Relaxed structures: Im-3m Na(111) on R-3m Sb(0001)

4 cells of Na(111) on 7 of Sb(0001), with [1-10] along [41-50]; the film is strained by −3.2% and −3.2% in the plane and +2.3% along its normal. The learned potential PET-MAD placed the film on the substrate, for up to three pairs of terminations. DFT then relaxed up to 6 Å on each side of the interface, with the rest of the substrate held and the rest of the film rigid, and the same atoms of each slab alone.

The interface (Na40Sb56), relaxed in r2SCAN+rVV10:
96
Lattice="-2.1648 11.2488 0 -8.6593 -7.4992 0 0 0 38.4" pbc="T T F"
Sb -8.659 -7.494 6.597
Sb -6.494 -3.744 6.597
Sb -8.659 0.005 6.597
Sb -4.329 0.005 6.597
Sb -6.494 3.755 6.597
Sb -2.164 3.755 6.597
Sb -4.329 7.504 6.597
Sb -8.656 -2.495 8.098
Sb -4.327 -2.495 8.098
Sb -6.492 1.255 8.098
Sb -2.162 1.255 8.098
Sb -8.656 5.004 8.098
Sb -4.327 5.004 8.098
Sb -2.162 8.754 8.098
Sb -8.654 -4.996 10.418
Sb -6.49 -1.246 10.418
Sb -2.16 -1.246 10.418
Sb -8.654 2.503 10.418
Sb -4.325 2.503 10.418
Sb -6.49 6.253 10.418
Sb -2.16 6.253 10.418
Sb -6.495 -3.75 11.908
Sb -8.659 0 11.908
Sb -4.33 0 11.908
Sb 0 0 11.908
Sb -6.495 3.75 11.908
Sb -2.165 3.75 11.908
Sb -4.33 7.499 11.908
Sb -8.659 -2.5 14.17
Sb -4.33 -2.5 14.17
Sb -6.495 1.25 14.17
Sb -2.165 1.25 14.17
Sb -8.659 5 14.17
Sb -4.33 5 14.17
Sb -2.165 8.749 14.17
Sb -8.677 -4.986 15.672
Sb -6.502 -1.276 15.69
Sb -2.172 -1.249 15.678
Sb -8.642 2.476 15.658
Sb -4.347 2.499 15.681
Sb -6.505 6.232 15.67
Sb -2.186 6.243 15.672
Sb -6.471 -3.818 17.819
Sb -6.611 3.718 17.813
Sb -8.723 -0.015 17.886
Sb -4.269 0.027 17.921
Sb -2.205 3.699 17.928
Sb -4.265 7.519 17.901
Sb -9.311 4.641 18.634
Sb -8.622 -2.554 19.315
Sb -6.536 1.183 19.335
Sb -4.422 4.986 19.312
Sb -2.14 8.885 19.251
Sb -4.312 -2.513 19.374
Sb -2.182 1.26 19.424
Na -2.21 6.384 21.266
Sb -8.781 4.951 21.373
Na -0.709 -0.407 21.544
Na -6.043 3.382 21.494
Na -6.498 -3.14 21.557
Na -4.354 0.058 21.758
Na -8.813 1.715 21.823
Na -0.705 2.905 21.803
Na -5.875 6.54 21.815
Na -7.625 -0.808 23.854
Na -3.441 3.251 23.851
Na -4.28 8.757 23.918
Na -8.65 4.987 24.249
Na -1.205 0.701 25.043
Na -2.175 6.238 24.98
Na -5.344 -3.096 25.096
Na -6.568 2.321 25.061
Na -8.673 -3.745 26.101
Na -4.346 -0.016 26.075
Na -9.824 1.865 26.103
Na -5.435 5.57 26.086
Na -7.61 -0.643 27.483
Na -3.281 3.107 27.483
Na -8.693 4.982 27.483
Na -4.363 8.731 27.483
Na -5.446 -3.141 28.768
Na -1.116 0.609 28.768
Na -6.528 2.484 28.768
Na -2.198 6.233 28.768
Na -8.695 -3.767 30.051
Na -4.365 -0.017 30.051
Na -9.777 1.858 30.051
Na -5.447 5.607 30.051
Na -7.607 -0.636 31.045
Na -3.277 3.114 31.045
Na -8.689 4.989 31.045
Na -4.359 8.738 31.045
Na -5.435 -3.138 32.362
Na -1.105 0.611 32.362
Na -6.517 2.486 32.362
Na -2.188 6.236 32.362

The strained slab of Im-3m Na(111) alone (Na40), relaxed in r2SCAN+rVV10:
40
Lattice="-2.1648 11.2488 0 -8.6593 -7.4992 0 0 0 24" pbc="T T F"
Na -5.42 -3.079 6.547
Na -1.123 0.645 6.543
Na -6.485 2.491 6.541
Na -2.155 6.276 6.552
Na -8.664 -3.742 7.915
Na -9.751 1.913 7.912
Na -5.421 5.639 7.893
Na -4.338 0.011 7.956
Na -7.598 -0.602 8.862
Na -3.253 3.146 8.858
Na -8.659 5.018 8.868
Na -4.335 8.757 8.862
Na -5.422 -3.099 10.176
Na -1.092 0.642 10.175
Na -6.497 2.512 10.179
Na -2.172 6.264 10.182
Na -8.661 -3.736 11.497
Na -4.33 0.015 11.509
Na -9.748 1.894 11.497
Na -5.419 5.643 11.485
Na -7.581 -0.607 12.579
Na -3.251 3.143 12.579
Na -8.663 5.017 12.579
Na -4.334 8.767 12.579
Na -5.416 -3.105 13.864
Na -1.087 0.644 13.864
Na -6.498 2.519 13.864
Na -2.169 6.269 13.864
Na -8.665 -3.731 15.147
Na -4.335 0.019 15.147
Na -9.748 1.893 15.147
Na -5.418 5.643 15.147
Na -7.577 -0.6 16.141
Na -3.247 3.15 16.141
Na -8.659 5.024 16.141
Na -4.33 8.774 16.141
Na -5.405 -3.103 17.459
Na -1.076 0.647 17.459
Na -6.488 2.522 17.459
Na -2.158 6.271 17.459
